Relaxed structures from a DFT study of the (118)[1-10] symmetric tilt grain boundary in C11b WSi2

They can include metastable forms and reference structures, such as a clean host or a free molecule. Learned potentials proposed many of the starting structures, and made any amorphous part.

One form of the boundary (56 Si and 28 W atoms), relaxed in r2SCAN:
84
Lattice="4.5419 0 0 -2.2709 9.8863 0 0 0 25.7728" pbc="T T T"
Si 0.615 1.59 0.138
W -1.646 8.88 0.433
Si 2.863 6.279 0.739
Si 2.859 3.666 1.042
W 2.893 1.072 1.303
Si 0.622 8.35 1.63
Si 0.569 5.757 1.966
W 0.588 3.166 2.263
Si 0.639 0.565 2.522
Si -1.656 7.872 2.849
W 2.831 5.234 3.101
Si 2.866 2.652 3.413
Si 2.944 0.047 3.71
W 0.62 7.332 4.045
Si 0.483 4.844 4.427
Si 0.646 2.057 4.631
W -1.553 9.403 4.897
Si 2.866 6.833 5.162
Si 2.562 4.152 5.522
W 2.901 1.616 5.743
Si 0.877 8.996 6.098
Si -0.235 3.154 6.88
W -0.526 5.686 7.048
Si -1.031 8.173 7.277
Si 1.549 1.014 7.686
W 1.82 3.653 7.998
Si 1.718 6.191 8.156
Si 1.517 8.882 8.535
W 3.922 1.567 8.872
Si -0.479 4.161 9.167
Si -0.595 6.742 9.416
W -0.688 9.336 9.701
Si 1.65 2.061 10.034
Si 1.723 4.696 10.338
W 1.664 7.265 10.61
Si 1.618 9.871 10.913
Si 3.939 2.574 11.24
W -0.578 5.181 11.542
Si -0.614 7.768 11.81
Si 1.64 0.493 12.127
W 1.675 3.095 12.431
Si 1.682 5.686 12.726
Si 1.656 8.296 13.025
W 3.917 1.007 13.319
Si -0.592 3.607 13.625
Si -0.588 6.221 13.928
W -0.622 8.814 14.19
Si 1.649 1.536 14.517
Si 1.701 4.129 14.852
W 1.683 6.721 15.149
Si 1.632 9.321 15.409
Si 3.927 2.015 15.735
W -0.56 4.653 15.987
Si -0.595 7.234 16.299
Si -0.673 9.839 16.596
W 1.651 2.554 16.931
Si 1.788 5.042 17.314
Si 1.625 7.829 17.518
W 3.824 0.484 17.783
Si -0.595 3.053 18.049
Si -0.291 5.734 18.408
W -0.63 8.271 18.629
Si 1.394 0.891 18.985
Si 2.506 6.732 19.766
W 2.797 4.2 19.934
Si 3.302 1.713 20.164
Si 0.722 8.872 20.572
W 0.451 6.233 20.884
Si 0.553 3.695 21.043
Si 0.754 1.005 21.421
W -1.652 8.319 21.758
Si 2.75 5.725 22.053
Si 2.866 3.144 22.303
W 2.959 0.551 22.588
Si 0.621 7.825 22.92
Si 0.548 5.191 23.224
W 0.607 2.621 23.496
Si 0.653 0.015 23.799
Si -1.668 7.312 24.126
W 2.849 4.705 24.428
Si 2.885 2.118 24.696
Si 0.63 9.393 25.014
W 0.596 6.791 25.318
Si 0.589 4.2 25.612

One form of the boundary (56 Si and 28 W atoms), relaxed in r2SCAN:
84
Lattice="4.5419 0 0 -2.2709 9.8863 0 0 0 26.3669" pbc="T T T"
Si -0.001 2.613 0.129
W 0 0 0.428
Si 2.272 7.273 0.728
Si 2.271 4.683 1.04
W 2.27 2.096 1.299
Si 0.005 9.356 1.614
Si 0.004 6.746 1.954
W -0.001 4.186 2.235
Si 0 1.581 2.499
Si 2.281 8.831 2.815
W 2.265 6.246 3.177
Si 2.27 3.68 3.425
Si 2.267 1.063 3.656
W 0.017 8.33 3.978
Si -0.005 5.773 4.434
Si -0.009 3.143 4.655
W -0.005 0.548 4.826
Si 2.306 7.839 5.211
W 2.26 2.584 5.703
Si 2.187 5.158 5.687
Si 2.257 0.017 5.913
Si -0.017 1.863 7.02
W -0.06 4.588 7.02
Si -0.926 6.953 7.02
Si 2.257 0.017 8.127
W 2.26 2.584 8.337
Si 2.187 5.158 8.353
Si 2.306 7.839 8.829
W -0.005 0.548 9.214
Si -0.009 3.143 9.386
Si -0.005 5.773 9.606
W 0.017 8.33 10.062
Si 2.267 1.063 10.385
Si 2.27 3.68 10.616
W 2.265 6.246 10.863
Si 2.281 8.831 11.225
Si 0 1.581 11.542
W -0.001 4.186 11.805
Si 0.004 6.746 12.086
Si 0.005 9.356 12.426
W 2.27 2.096 12.741
Si 2.271 4.683 13.001
Si 2.272 7.273 13.312
W 0 0 13.612
Si -0.001 2.613 13.911
Si 0 5.203 14.223
W 0 7.791 14.483
Si 2.266 0.531 14.797
Si 2.267 3.141 15.138
W 2.271 5.7 15.419
Si 2.271 8.306 15.682
Si -0.01 1.056 15.999
W 0.005 3.64 16.36
Si 0.001 6.206 16.608
Si 0.004 8.824 16.839
W 2.254 1.556 17.162
Si 2.276 4.113 17.618
Si 2.28 6.744 17.838
W 2.276 9.338 18.01
Si -0.036 2.048 18.394
Si 0.084 4.729 18.871
W 0.011 7.302 18.887
Si 0.014 9.869 19.097
Si 3.197 2.933 20.204
W 2.331 5.298 20.204
Si 2.288 8.023 20.204
Si 0.014 9.869 21.311
Si 0.084 4.729 21.536
W 0.011 7.302 21.521
Si -0.036 2.048 22.013
W 2.276 9.338 22.397
Si 2.28 6.744 22.569
Si 2.276 4.113 22.789
W 2.254 1.556 23.245
Si 0.004 8.824 23.568
Si 0.001 6.206 23.799
W 0.005 3.64 24.047
Si -0.01 1.056 24.409
Si 2.271 8.306 24.725
W 2.271 5.7 24.989
Si 2.267 3.141 25.27
Si 2.266 0.531 25.61
W 0 7.791 25.924
Si 0 5.203 26.184

One form of the boundary (56 Si and 28 W atoms), relaxed in r2SCAN:
84
Lattice="4.5419 0 0 2.2709 9.8863 0 0 0 25.7731" pbc="T T T"
Si 5.063 3.353 0.006
Si 0.546 0.743 0.305
W 2.81 8.038 0.599
Si 2.776 5.436 0.903
Si 2.793 2.825 1.221
W 2.829 0.238 1.489
Si 5.074 7.518 1.791
Si 5.024 4.928 2.118
W 5.071 2.322 2.421
Si 2.858 9.639 2.692
Si 2.786 7.005 2.996
W 2.718 4.393 3.329
Si 2.811 1.799 3.614
Si 5.198 9.104 3.863
W 5.058 6.511 4.159
Si 4.924 3.939 4.496
Si 0.582 1.248 4.874
W 2.955 8.597 5.033
Si 2.685 5.957 5.344
Si 2.376 3.23 5.753
W 2.88 0.743 5.983
Si 5.442 8.098 6.151
Si 4.283 4.053 6.932
W 4.036 6.559 7.288
Si 3.697 9.096 7.508
Si 1.73 1.89 7.868
W 1.853 4.46 8.134
Si 1.782 7 8.399
Si 6.16 9.787 8.603
W 4.026 2.389 8.986
Si 4.08 4.99 9.321
Si 4.002 7.595 9.618
W 1.695 0.29 9.93
Si 1.751 2.929 10.182
Si 1.775 5.508 10.508
W 6.266 8.109 10.768
Si 3.976 0.814 11.065
Si 4.028 3.407 11.4
W 4.029 6.016 11.727
Si 3.995 8.609 11.989
Si 1.727 1.336 12.292
W 1.76 3.937 12.598
Si 1.75 6.533 12.892
Si 6.267 9.143 13.191
W 4.002 1.848 13.486
Si 4.037 4.45 13.79
Si 4.02 7.061 14.107
W 3.984 9.648 14.375
Si 1.739 2.369 14.677
Si 1.788 4.958 15.004
W 1.742 7.564 15.307
Si 3.955 0.247 15.579
Si 4.027 2.882 15.883
W 4.095 5.494 16.216
Si 4.002 8.087 16.501
Si 1.615 0.782 16.75
W 1.755 3.376 17.045
Si 1.889 5.948 17.383
Si 6.231 8.638 17.761
W 3.858 1.29 17.919
Si 4.128 3.929 18.231
Si 4.437 6.656 18.64
W 3.933 9.143 18.869
Si 1.371 1.789 19.037
Si 2.53 5.833 19.819
W 2.776 3.327 20.175
Si 3.116 0.791 20.395
Si 5.083 7.996 20.755
W 4.96 5.427 21.02
Si 5.031 2.886 21.286
Si 0.653 0.099 21.49
W 2.786 7.497 21.872
Si 2.733 4.896 22.208
Si 2.811 2.291 22.504
W 5.118 9.596 22.816
Si 5.062 6.958 23.068
Si 5.038 4.378 23.395
W 0.547 1.777 23.654
Si 2.837 9.072 23.951
Si 2.785 6.479 24.287
W 2.784 3.871 24.614
Si 2.818 1.277 24.875
Si 5.085 8.55 25.179
W 5.053 5.95 25.485

One form of the boundary (56 Si and 28 W atoms), relaxed in r2SCAN:
84
Lattice="4.5419 0 0 -2.2709 9.8863 0 0 0 26.3671" pbc="T T T"
Si -1.135 9.626 0.148
W -1.135 7.039 0.408
Si 3.402 4.413 0.722
Si 3.403 1.803 1.062
W 1.136 9.129 1.343
Si 1.136 6.524 1.607
Si 1.126 3.887 1.923
W 1.141 1.303 2.285
Si -1.134 8.624 2.533
Si -1.131 6.006 2.764
W 3.39 3.387 3.087
Si 3.411 0.83 3.542
Si 1.145 8.086 3.763
W 1.141 5.491 3.934
Si 1.1 2.896 4.319
Si 1.219 0.214 4.795
W -1.124 7.528 4.811
Si -1.122 4.96 5.021
Si -0.208 2.01 6.128
Si 1.153 6.807 6.128
W 1.196 9.531 6.128
Si -1.122 4.96 7.235
W -1.124 7.528 7.445
Si 1.219 0.214 7.461
Si 1.1 2.896 7.938
W 1.141 5.491 8.322
Si 1.145 8.086 8.494
Si 3.411 0.83 8.714
W 3.39 3.387 9.17
Si -1.131 6.006 9.493
Si -1.134 8.624 9.724
W 1.141 1.303 9.972
Si 1.126 3.887 10.333
Si 1.136 6.524 10.65
W 1.136 9.129 10.913
Si 3.403 1.803 11.194
Si 3.402 4.413 11.535
W -1.135 7.039 11.849
Si -1.135 9.626 12.109
Si 1.135 2.33 12.421
W 1.135 4.943 12.72
Si 1.136 7.556 13.02
Si 3.406 0.26 13.331
W 3.406 2.847 13.591
Si -1.131 5.474 13.906
Si -1.132 8.084 14.246
W 1.135 0.757 14.527
Si 1.135 3.362 14.79
Si 1.145 5.999 15.107
W 1.13 8.583 15.468
Si 3.405 1.263 15.716
Si 3.402 3.881 15.947
W -1.119 6.499 16.27
Si -1.14 9.057 16.726
Si 1.126 1.801 16.946
W 1.13 4.395 17.118
Si 1.171 6.991 17.503
W 3.395 2.359 17.995
Si 1.052 9.672 17.979
Si 3.393 4.926 18.205
W 1.075 0.355 19.312
Si 1.118 3.08 19.312
Si 2.479 7.876 19.312
Si 3.393 4.926 20.419
W 3.395 2.359 20.629
Si 1.052 9.672 20.645
Si 1.171 6.991 21.121
W 1.13 4.395 21.506
Si 1.126 1.801 21.677
Si -1.14 9.057 21.898
W -1.119 6.499 22.354
Si 3.402 3.881 22.676
Si 3.405 1.263 22.907
W 1.13 8.583 23.155
Si 1.145 5.999 23.517
Si 1.135 3.362 23.833
W 1.135 0.757 24.097
Si -1.132 8.084 24.378
Si -1.131 5.474 24.718
W 3.406 2.847 25.033
Si 3.406 0.26 25.292
Si 1.136 7.556 25.604
W 1.135 4.943 25.904
Si 1.135 2.33 26.203

One form of the boundary (112 Si and 56 W atoms), relaxed in r2SCAN:
168
Lattice="9.0838 0 0 -2.2709 9.8863 0 0 0 26.2987" pbc="T T T"
Si 0 5.201 0.161
Si 4.54 5.2 0.153
Si -0.002 2.613 0.471
Si 4.545 2.613 0.466
W 0 0 0.768
W 4.542 0 0.768
Si 2.268 7.273 1.071
Si 6.815 7.274 1.066
Si 2.273 4.686 1.384
Si 6.813 4.685 1.376
W 6.81 2.096 1.647
W 2.272 2.088 1.657
Si -0.003 9.362 1.968
Si 4.537 9.354 1.952
Si 4.539 6.744 2.286
Si -0.005 6.775 2.312
W 0.004 4.195 2.57
W 4.539 4.186 2.568
Si 0.018 1.582 2.827
Si 4.523 1.577 2.834
Si 2.267 8.833 3.158
Si 6.804 8.831 3.153
W 2.285 6.237 3.524
W 6.808 6.241 3.509
Si 6.815 3.687 3.745
Si 2.273 3.659 3.763
Si 6.818 1.057 3.984
Si 2.273 0.985 4.089
W -0.009 8.316 4.302
W 4.533 8.317 4.322
Si 0.008 5.781 4.779
Si 4.539 5.777 4.781
Si 0.024 3.147 4.959
Si 4.539 3.148 4.967
W -0.026 0.559 5.163
W 4.569 0.555 5.183
Si 2.199 7.874 5.552
Si 6.827 7.862 5.553
W 2.284 2.55 6.043
W 6.831 2.608 6.018
Si 2.34 5.107 6.012
Si 6.885 5.19 6.008
Si 6.831 0.016 6.235
Si 3.337 0.144 7.343
Si -0.077 2.039 7.343
Si 4.684 2.054 7.343
W 0.023 4.616 7.343
W 4.614 4.622 7.343
Si 0.87 6.99 7.343
Si 5.426 7.013 7.343
Si -1.19 9.873 7.343
Si 6.831 0.016 8.451
W 2.284 2.55 8.643
W 6.831 2.608 8.668
Si 2.34 5.107 8.674
Si 6.885 5.19 8.679
Si 2.199 7.874 9.135
Si 6.827 7.862 9.133
W -0.026 0.559 9.524
W 4.569 0.555 9.504
Si 0.024 3.147 9.727
Si 4.539 3.148 9.719
Si 0.008 5.781 9.907
Si 4.539 5.777 9.905
W -0.009 8.316 10.384
W 4.533 8.317 10.364
Si 2.273 0.985 10.597
Si 6.818 1.057 10.702
Si 2.273 3.659 10.923
Si 6.815 3.687 10.942
W 2.285 6.237 11.163
W 6.808 6.241 11.177
Si 2.267 8.833 11.528
Si 6.804 8.831 11.533
Si 0.018 1.582 11.859
Si 4.523 1.577 11.853
W 0.004 4.195 12.116
W 4.539 4.186 12.119
Si 4.539 6.744 12.4
Si -0.005 6.775 12.375
Si -0.003 9.362 12.718
Si 4.537 9.354 12.735
W 2.272 2.088 13.029
W 6.81 2.096 13.04
Si 2.273 4.686 13.302
Si 6.813 4.685 13.31
Si 2.268 7.273 13.615
Si 6.815 7.274 13.62
W 0 0 13.918
W 4.542 0 13.918
Si -0.002 2.613 14.216
Si 4.545 2.613 14.221
Si 0 5.201 14.525
Si 4.54 5.2 14.533
W 0.002 7.791 14.796
W 4.541 7.798 14.807
Si 2.276 0.532 15.101
Si 6.815 0.524 15.117
Si 2.274 3.142 15.435
Si 6.817 3.112 15.461
W 2.274 5.7 15.717
W 6.809 5.691 15.72
Si 2.29 8.309 15.983
Si 6.795 8.304 15.977
Si 0.009 1.055 16.302
Si 4.546 1.053 16.308
W 0.005 3.645 16.659
W 4.528 3.65 16.673
Si -0.002 6.199 16.894
Si 4.54 6.228 16.912
Si -0.005 8.829 17.134
Si 4.54 8.902 17.238
W 2.28 1.569 17.471
W 6.822 1.57 17.451
Si 2.274 4.109 17.93
Si 6.805 4.105 17.928
Si 2.274 6.738 18.116
Si 6.789 6.74 18.108
W 2.244 9.331 18.332
W 6.839 9.328 18.312
Si -0.014 2.025 18.703
Si 4.614 2.012 18.701
Si -0.072 4.696 19.157
Si 4.472 4.779 19.161
W -0.018 7.279 19.168
W 4.529 7.336 19.192
Si -0.018 9.87 19.384
Si 8.003 0.014 20.492
Si 1.386 2.873 20.492
Si 5.943 2.897 20.492
W 2.198 5.264 20.492
W 6.789 5.271 20.492
Si 2.129 7.832 20.492
Si 6.89 7.848 20.492
Si 3.476 9.742 20.492
Si -0.018 9.87 21.601
Si -0.072 4.696 21.828
Si 4.472 4.779 21.823
W -0.018 7.279 21.817
W 4.529 7.336 21.793
Si -0.014 2.025 22.282
Si 4.614 2.012 22.284
W 2.244 9.331 22.653
W 6.839 9.328 22.673
Si 2.274 6.738 22.869
Si 6.789 6.74 22.877
Si 2.274 4.109 23.055
Si 6.805 4.105 23.056
W 2.28 1.569 23.513
W 6.822 1.57 23.534
Si 4.54 8.902 23.747
Si -0.005 8.829 23.851
Si -0.002 6.199 24.091
Si 4.54 6.228 24.073
W 0.005 3.645 24.326
W 4.528 3.65 24.312
Si 0.009 1.055 24.683
Si 4.546 1.053 24.677
Si 2.29 8.309 25.002
Si 6.795 8.304 25.008
W 2.274 5.7 25.268
W 6.809 5.691 25.265
Si 2.274 3.142 25.55
Si 6.817 3.112 25.524
Si 2.276 0.532 25.884
Si 6.815 0.524 25.868
W 0.002 7.791 26.189
W 4.541 7.798 26.178

One form of the boundary (112 Si and 56 W atoms), relaxed in r2SCAN:
168
Lattice="9.0838 0 0 2.2709 9.8863 0 0 0 26.3054" pbc="T T T"
Si 2.275 2.61 0.164
Si 6.81 2.616 0.167
W 6.817 0.001 0.466
W 4.538 9.885 0.465
Si 4.545 7.271 0.764
Si 9.08 7.276 0.767
Si 4.544 4.681 1.076
Si 9.083 4.69 1.077
W 9.081 2.096 1.341
W 4.543 2.088 1.358
Si 2.266 9.354 1.652
Si 6.809 9.362 1.661
Si 2.27 6.741 1.986
Si 6.807 6.777 2.005
W 2.273 4.187 2.262
W 6.811 4.194 2.27
Si 2.288 1.58 2.524
Si 6.794 1.579 2.532
Si 4.534 8.826 2.849
Si 9.077 8.839 2.856
W 4.54 6.233 3.211
W 9.095 6.245 3.216
Si 9.086 3.692 3.446
Si 4.541 3.653 3.457
Si 9.089 1.057 3.683
Si 4.542 0.984 3.786
W 2.263 8.32 4.015
W 6.802 8.314 3.999
Si 2.277 5.78 4.476
Si 6.811 5.78 4.479
Si 2.293 3.145 4.658
Si 6.81 3.15 4.665
W 2.245 0.555 4.862
W 6.84 0.558 4.88
Si 4.549 7.856 5.247
Si 9.014 7.88 5.25
W 4.554 2.551 5.741
W 9.102 2.605 5.717
Si 4.62 5.102 5.703
Si 9.151 5.197 5.713
Si 0.017 0.013 5.933
Si 5.614 0.138 7.042
Si 2.193 2.041 7.042
Si 6.954 2.054 7.042
W 2.293 4.616 7.042
W 6.892 4.621 7.042
Si 3.202 6.975 7.042
Si 7.649 7.021 7.042
Si 5.627 9.882 7.042
Si 0.017 0.013 8.15
W 4.554 2.551 8.343
W 9.102 2.605 8.367
Si 4.62 5.102 8.38
Si 9.151 5.197 8.371
Si 4.549 7.856 8.836
Si 9.014 7.88 8.833
W 2.245 0.555 9.222
W 6.84 0.558 9.204
Si 2.293 3.145 9.425
Si 6.81 3.15 9.419
Si 2.277 5.78 9.608
Si 6.811 5.78 9.605
W 2.263 8.32 10.069
W 6.802 8.314 10.084
Si 4.542 0.984 10.298
Si 9.089 1.057 10.4
Si 4.541 3.653 10.626
Si 9.086 3.692 10.637
W 4.54 6.233 10.873
W 9.095 6.245 10.868
Si 4.534 8.826 11.235
Si 9.077 8.839 11.228
Si 2.288 1.58 11.559
Si 6.794 1.579 11.552
W 2.273 4.187 11.821
W 6.811 4.194 11.813
Si 2.27 6.741 12.097
Si 6.807 6.777 12.079
Si 2.266 9.354 12.432
Si 6.809 9.362 12.422
W 4.543 2.088 12.726
W 9.081 2.096 12.742
Si 4.544 4.681 13.007
Si 9.083 4.69 13.006
Si 4.545 7.271 13.319
Si 9.08 7.276 13.317
W 6.817 0.001 13.617
W 4.538 9.885 13.619
Si 2.275 2.61 13.919
Si 6.81 2.616 13.917
Si 2.272 5.197 14.23
Si 6.811 5.205 14.229
W 2.274 7.79 14.494
W 6.811 7.799 14.51
Si 4.545 0.524 14.814
Si 9.089 0.533 14.805
Si 9.085 3.145 15.139
Si 4.548 3.11 15.157
W 4.544 5.692 15.423
W 9.082 5.7 15.415
Si 4.561 8.307 15.685
Si 9.066 8.307 15.677
Si 2.278 1.047 16.008
Si 6.821 1.061 16.002
W 2.26 3.642 16.368
W 6.815 3.654 16.363
Si 2.268 6.195 16.599
Si 6.813 6.233 16.61
Si 2.266 8.829 16.836
Si 6.812 8.902 16.938
W 4.553 1.573 17.152
W 9.092 1.566 17.167
Si 4.544 4.106 17.631
Si 9.077 4.107 17.628
Si 4.545 6.736 17.817
Si 9.061 6.741 17.811
W 4.515 9.328 18.032
W 9.11 9.331 18.014
Si 2.341 2.007 18.403
Si 6.806 2.03 18.4
Si 2.204 4.69 18.865
Si 6.735 4.784 18.856
W 2.253 7.281 18.869
W 6.801 7.335 18.894
Si 11.338 9.874 19.086
Si 5.728 0.004 20.194
Si 3.705 2.865 20.194
Si 8.153 2.911 20.194
W 4.463 5.265 20.194
W 9.062 5.27 20.194
Si 4.401 7.833 20.194
Si 9.161 7.845 20.194
Si 5.741 9.748 20.194
Si 11.338 9.874 21.303
Si 2.204 4.69 21.523
Si 6.735 4.784 21.533
W 2.253 7.281 21.519
W 6.801 7.335 21.495
Si 2.341 2.007 21.986
Si 6.806 2.03 21.989
W 4.515 9.328 22.357
W 9.11 9.331 22.374
Si 4.545 6.736 22.572
Si 9.061 6.741 22.578
Si 4.544 4.106 22.757
Si 9.077 4.107 22.76
W 4.553 1.573 23.237
W 9.092 1.566 23.221
Si 6.812 8.902 23.451
Si 2.266 8.829 23.553
Si 2.268 6.195 23.79
Si 6.813 6.233 23.779
W 2.26 3.642 24.021
W 6.815 3.654 24.025
Si 2.278 1.047 24.38
Si 6.821 1.061 24.387
Si 4.561 8.307 24.704
Si 9.066 8.307 24.712
W 4.544 5.692 24.966
W 9.082 5.7 24.974
Si 4.548 3.11 25.232
Si 9.085 3.145 25.25
Si 4.545 0.524 25.575
Si 9.089 0.533 25.584
W 2.274 7.79 25.895
W 6.811 7.799 25.879
Si 2.272 5.197 26.159
Si 6.811 5.205 26.16

The cleaved cell (56 Si and 28 W atoms), relaxed in r2SCAN:
84
Lattice="4.5419 0 0 -2.2709 9.8863 0 0 0 38.7728" pbc="T T F"
Si -0.596 3.259 6.921
W -0.598 5.714 7.257
Si -0.829 8.264 7.381
Si 1.632 0.839 7.689
W 1.672 3.651 8.07
Si 1.667 6.225 8.228
Si 1.65 8.9 8.545
W 3.926 1.545 8.861
Si -0.6 4.169 9.23
Si -0.596 6.774 9.493
W -0.597 9.327 9.838
Si 1.66 2.056 10.04
Si 1.674 4.671 10.375
W 1.666 7.259 10.697
Si 1.666 9.848 10.972
Si 3.938 2.557 11.283
W -0.597 5.165 11.61
Si -0.601 7.762 11.892
Si 1.665 0.494 12.19
W 1.669 3.088 12.484
Si 1.676 5.687 12.784
Si 1.664 8.301 13.095
W 3.932 1.013 13.383
Si -0.596 3.607 13.682
Si -0.59 6.215 13.997
W -0.614 8.815 14.269
Si 1.659 1.533 14.584
Si 1.702 4.126 14.913
W 1.686 6.718 15.225
Si 1.64 9.321 15.479
Si 3.934 2.018 15.801
W -0.557 4.652 16.052
Si -0.59 7.238 16.37
Si -0.666 9.842 16.667
W 1.658 2.557 16.995
Si 1.789 5.046 17.379
Si 1.63 7.831 17.59
W 3.832 0.489 17.854
Si -0.59 3.057 18.115
Si -0.282 5.737 18.48
W -0.623 8.274 18.702
Si 1.403 0.895 19.056
Si 2.517 6.734 19.837
W 2.808 4.203 20.004
Si 3.312 1.716 20.233
Si 0.736 8.878 20.642
W 0.463 6.238 20.956
Si 0.564 3.699 21.111
Si 0.763 1.007 21.494
W -1.639 8.324 21.833
Si 2.763 5.729 22.124
Si 2.879 3.149 22.373
W 2.969 0.552 22.664
Si 0.633 7.829 22.992
Si 0.564 5.193 23.294
W 0.618 2.622 23.562
Si 0.662 0.016 23.877
Si -1.655 7.313 24.199
W 2.866 4.711 24.495
Si 2.896 2.119 24.769
Si 0.636 9.394 25.093
W 0.611 6.798 25.389
Si 0.608 4.203 25.682
Si 0.623 1.593 25.99
W -1.644 8.881 26.293
Si 2.885 6.284 26.587
Si 2.886 3.66 26.881
W 2.894 1.065 27.157
Si 0.621 8.344 27.49
Si 0.616 5.749 27.804
W 0.614 3.161 28.076
Si 0.623 0.573 28.399
Si -1.659 7.845 28.736
W 2.894 5.23 28.932
Si 2.895 2.678 29.279
Si 2.893 0.071 29.543
W 0.606 7.334 29.911
Si 0.601 4.802 30.236
Si 0.618 2.129 30.545
W -1.647 9.443 30.702
Si 2.852 6.628 31.082
Si 2.686 4.167 31.389
W 2.895 1.618 31.515
Si 0.627 9.051 31.852

The cleaved cell (56 Si and 28 W atoms), relaxed in r2SCAN:
84
Lattice="4.5419 0 0 -2.2709 9.8863 0 0 0 38.7728" pbc="T T F"
Si 1.672 5.741 6.477
Si -0.585 3.179 7.305
W -0.592 5.699 7.532
Si -0.912 8.269 7.731
Si 1.672 0.796 8.069
W 1.682 3.642 8.447
Si 1.666 6.178 8.777
Si 1.657 8.91 8.932
W 3.944 1.539 9.257
Si -0.589 4.165 9.591
Si -0.59 6.774 9.865
W -0.581 9.307 10.228
Si 1.679 2.041 10.432
Si 1.685 4.624 10.789
W 1.679 7.244 11.095
Si 1.68 9.834 11.366
Si 3.952 2.544 11.678
W -0.585 5.159 11.995
Si -0.589 7.744 12.286
Si 1.679 0.476 12.584
W 1.682 3.07 12.875
Si 1.687 5.671 13.178
Si 1.677 8.289 13.492
W 3.946 0.998 13.768
Si -0.583 3.598 14.071
Si -0.578 6.2 14.386
W -0.601 8.798 14.659
Si 1.671 1.515 14.975
Si 1.714 4.11 15.305
W 1.698 6.701 15.614
Si 1.653 9.304 15.872
Si 3.946 2.002 16.19
W -0.546 4.636 16.442
Si -0.578 7.221 16.762
Si -0.653 9.825 17.058
W 1.669 2.54 17.383
Si 1.802 5.029 17.77
Si 1.644 7.815 17.981
W 3.847 0.473 18.24
Si -0.579 3.041 18.506
Si -0.269 5.719 18.87
W -0.61 8.257 19.092
Si 1.415 0.877 19.447
Si 2.532 6.717 20.231
W 2.822 4.188 20.398
Si 3.323 1.698 20.622
Si 0.744 8.859 21.037
W 0.477 6.219 21.348
Si 0.577 3.68 21.503
Si 0.775 0.99 21.882
W -1.627 8.304 22.222
Si 2.776 5.712 22.516
Si 2.891 3.127 22.765
W 2.981 0.534 23.053
Si 0.646 7.81 23.384
Si 0.576 5.171 23.686
W 0.631 2.603 23.95
Si -1.596 9.883 24.261
Si -1.643 7.295 24.593
W 2.879 4.691 24.895
Si 2.908 2.106 25.164
Si 0.65 9.382 25.483
W 0.623 6.77 25.78
Si 0.621 4.174 26.074
Si 0.635 1.564 26.374
W -1.63 8.862 26.67
Si 2.896 6.247 26.984
Si 2.896 3.636 27.294
W 2.907 1.047 27.554
Si 0.636 8.324 27.862
Si 0.628 5.719 28.197
W 0.628 3.136 28.449
Si 0.634 0.578 28.796
Si -1.636 7.869 29.062
W 2.901 5.246 29.384
Si 2.904 2.714 29.777
Si 2.905 0.011 29.919
W 0.633 7.321 30.198
Si 0.632 4.594 30.566
Si 0.632 2.157 31.018
W -1.637 9.38 31.13
Si 2.905 6.883 31.331
W 2.903 1.446 31.886
Si 0.635 8.965 32.296
